Relaxed surfaces of Ca2Sc4O7 (P-1)

Miller indices refer to the conventional cell with roughly a = 5.5 Å, b = 5.5 Å, c = 5.5 Å, alpha = 99.6°, beta = 99.6°, gamma = 99.6°. A slab's termination, or an adsorbate's site, needn't be the most stable one. Unless it was free, the lattice is the bulk crystal's, which may come from another functional.

A (12-1) slab (10 Ca, 35 O and 20 Sc atoms), relaxed in r2SCAN:
65
Lattice="7.2414 0 0 1.299 9.8933 0 0 0 24.2631" pbc="T T F"
Ca 5.675 4.387 7.323
Ca 8.317 9.817 7.312
O 2.122 0.765 7.509
O 2.218 7.79 7.533
Sc 4.072 1.467 7.689
O 3.308 3.484 7.701
Sc 2.553 5.732 7.686
O 6.461 2.141 7.78
O 0.724 4.755 7.763
O 4.563 6.409 7.794
Sc 4.153 8.48 7.753
O 6.032 9.398 7.77
Sc 1.308 2.723 7.857
O 5.671 4.321 9.701
O 4.36 1.45 9.766
Ca 1.816 7.916 9.783
O 4.141 8.412 9.85
Sc 6.365 2.157 9.89
O 1.132 2.966 9.936
Sc 7.649 5.046 9.871
O 2.626 5.713 9.866
Sc 4.839 6.339 9.905
O 6.837 7.087 9.95
Sc 6.16 9.213 9.893
O 6.828 0.085 9.958
Ca 3.461 3.575 9.978
Ca 4.053 1.52 12.044
O 7.879 4.968 11.996
O 6.363 2.05 12.134
Sc 1.114 2.842 12.117
Sc 2.631 5.759 12.146
O 4.623 6.551 12.129
O 1.932 7.862 12.062
Sc 3.947 8.597 12.102
O 6.143 9.247 12.132
Sc 7.039 0.004 12.161
O 1.812 0.74 12.201
Ca 6.933 7.082 12.219
O 3.108 3.633 12.267
O 4.149 1.514 14.313
Ca 7.525 5.026 14.285
O 2.612 5.635 14.327
O 4.158 8.516 14.305
O 6.845 0.19 14.413
Sc 6.147 2.262 14.358
O 1.118 2.889 14.397
Sc 3.337 3.556 14.392
Sc 4.621 6.445 14.373
Sc 6.125 9.282 14.37
Ca 1.928 0.686 14.48
O 6.626 7.152 14.497
O 5.315 4.28 14.562
Sc 2.437 5.878 16.406
Sc 6.833 0.122 16.51
O 6.423 2.193 16.469
O 3.021 3.847 16.5
O 4.525 6.461 16.483
O 6.253 9.097 16.493
Sc 1.192 2.869 16.577
O 7.678 5.117 16.562
Sc 6.914 7.135 16.574
O 1.527 0.812 16.73
O 1.623 7.837 16.754
Ca 5.311 4.214 16.941
Ca 3.968 8.677 16.951

A (-112) slab (10 Ca, 35 O and 20 Sc atoms), relaxed in r2SCAN:
65
Lattice="7.0529 0 0 -1.5114 10.1226 0 0 0 24.3198" pbc="T T F"
Ca 2.588 1.355 7.406
Ca 2.96 8.686 7.357
O 3.458 3.715 7.487
O 0.568 2.528 7.613
Sc -0.095 7.291 7.622
O 4.799 0.936 7.75
O 6.227 5.003 7.739
Sc 5.54 2.859 7.821
Sc 1.388 4.383 7.78
Sc 4.166 5.656 7.803
O 2.096 6.408 7.816
O 4.945 7.632 7.784
O 0.719 9.158 7.771
O -0.038 7.217 9.733
Sc 4.932 0.637 9.815
O 4.13 5.932 9.846
O 2.783 8.626 9.835
O 2.865 1.135 9.944
Ca 0.8 2.07 9.855
O 5.64 2.692 9.893
O 1.361 4.402 9.889
Sc 4.903 7.951 9.925
Sc 0.61 9.276 9.873
Ca 6.242 5.023 10.025
Sc 2.037 6.467 9.971
O 5.548 9.985 10.051
O 4.947 0.661 11.989
O 0.57 9.513 12.031
Sc 2.87 1.378 12.133
Sc 1.441 4.205 12.108
Ca 4.285 5.642 12.136
O 4.861 7.946 12.137
O 0.71 2.035 12.16
Sc 5.604 2.692 12.187
O 2.101 6.247 12.183
Ca 2.677 8.55 12.184
Sc 5.521 9.988 12.212
O 3.527 3.409 12.331
O -0.661 4.679 12.289
O 1.414 4.207 14.269
Sc 4.926 7.725 14.349
Ca 0.72 9.169 14.295
O 2.834 1.378 14.427
O 5.608 2.934 14.376
Sc -0.7 4.917 14.447
Sc 2.06 6.242 14.395
O -1.452 9.79 14.431
Ca 0.62 2 14.465
Sc 3.541 3.433 14.505
O 4.179 5.566 14.484
O 2.833 8.26 14.474
O -0.053 6.976 14.587
Sc 2.934 1.211 16.499
O 6.244 5.034 16.548
O 2.017 6.561 16.536
O 4.866 7.785 16.503
Sc 2.796 8.537 16.517
Sc 5.574 9.81 16.539
O 3.675 3.134 16.57
O 0.735 9.189 16.581
O 0.853 1.542 16.707
Sc 0.005 6.902 16.697
O 5.015 0.355 16.832
Ca 5.886 2.715 16.914
Ca 4.002 5.507 16.963

A (011) slab (6 Ca, 21 O and 12 Sc atoms), relaxed in r2SCAN:
39
Lattice="5.4706 0 0 -0.1268 8.5686 0 0 0 24.6331" pbc="T T F"
Ca 2.693 8.541 6.906
Sc 0.503 2.925 7.404
O 4.247 3.816 7.676
O 1.962 1.648 8.12
O 2.894 6.764 8.177
Sc 4.558 5.755 8.277
O 1.268 4.17 8.963
Sc 3.092 3.018 9.1
O 0.133 6.927 9.562
Ca 0.844 0.493 9.807
Sc 1.951 6.001 9.8
O 4.426 1.807 10.057
O 3.779 4.941 10.145
Ca 0.178 3.519 10.877
O 2.747 7.633 11.036
O 1.813 1.959 11.363
Sc 4.574 6.582 11.39
Sc 3.598 1.018 11.737
O 0.858 5.514 11.793
O -0.061 8.3 12.317
O 4.617 2.518 12.84
Sc 1.877 7.014 12.896
Sc 0.901 1.45 13.243
O 3.662 6.073 13.27
O 2.727 0.399 13.597
Ca 5.297 4.513 13.756
O 1.695 3.091 14.488
O 1.049 6.225 14.576
Sc 3.524 2.031 14.833
Ca 4.631 7.539 14.826
O 5.342 1.105 15.071
Sc 2.382 5.014 15.533
O 4.206 3.862 15.67
Sc 0.916 2.277 16.356
O 2.58 1.268 16.456
O 3.513 6.384 16.513
O 1.228 4.216 16.957
Sc 4.972 5.107 17.23
Ca 2.655 8.059 17.727

A (01-1) slab (12 Ca, 42 O and 24 Sc atoms), relaxed in r2SCAN:
78
Lattice="7.0827 0 0 -2.7495 10.59 0 0 0 27.8686" pbc="T T F"
Ca 3.89 7.812 7.843
O 1.722 8.215 7.77
Ca 5.267 2.661 7.874
O 0.971 5.069 8.512
O -0.419 10.337 8.495
Sc 2.889 4.679 8.85
Sc 1.52 9.919 8.801
O 0.1 2.113 9.02
Sc 0.761 6.999 8.979
O -1.268 7.394 9.038
Sc 2.099 1.622 9.088
O 5.106 4.335 9.509
O 3.719 9.633 9.457
O 4.496 1.231 9.683
O 3.129 6.533 9.702
Sc 0.13 3.984 9.997
Sc -1.268 9.27 9.97
O 2.191 3.372 10.328
O 0.82 8.683 10.325
Sc 6.4 0.862 10.543
Sc 5.045 6.143 10.568
O 1.324 0.425 11.147
Ca 4.299 3.047 11.19
O -0.062 5.712 11.171
Ca 2.934 8.359 11.196
O -0.582 2.755 11.804
O -1.952 8.062 11.802
Ca 0.258 7.711 12.34
Ca 1.629 2.414 12.352
O 4.529 5.053 12.476
O 3.159 10.346 12.469
Sc -1.871 9.976 13.047
Sc -0.498 4.676 13.057
O 3.745 2.086 13.239
O 2.377 7.386 13.232
Sc 5.803 1.567 13.629
Sc 4.428 6.866 13.633
O 1.57 4.342 13.742
O 0.199 9.64 13.735
O 0.87 1.218 14.133
O -0.502 6.516 14.126
Sc 3.723 3.992 14.235
Sc 2.348 9.291 14.24
O 5.775 3.473 14.637
O 4.407 8.772 14.629
Sc 2.94 0.882 14.822
Sc 1.567 6.183 14.812
O 4.993 0.513 15.399
O 3.623 5.806 15.393
Ca 0.81 3.148 15.528
Ca -0.56 8.445 15.516
O 3.021 2.797 16.066
O 1.651 8.104 16.064
Ca 5.217 2.5 16.673
O 1.131 5.147 16.697
Ca 3.853 7.812 16.679
O -0.255 10.434 16.722
Sc 3.107 4.716 17.301
Sc 1.751 9.997 17.326
O 0.249 2.175 17.544
O -1.122 7.486 17.54
Sc 2.337 1.588 17.898
Sc 0.939 6.874 17.871
O 5.022 4.326 18.167
O 3.656 9.627 18.186
O 4.433 1.226 18.412
O 3.045 6.523 18.359
O 2.337 3.464 18.831
O 0.968 8.745 18.848
Sc -1.03 9.236 18.78
Sc 0.308 3.859 18.889
Sc 5.262 6.18 19.019
Sc 6.632 0.939 19.067
O 1.487 0.522 19.374
O 0.098 5.79 19.356
Ca 4.262 3.046 20.026
Ca 2.884 8.197 19.995
O -0.653 2.643 20.099
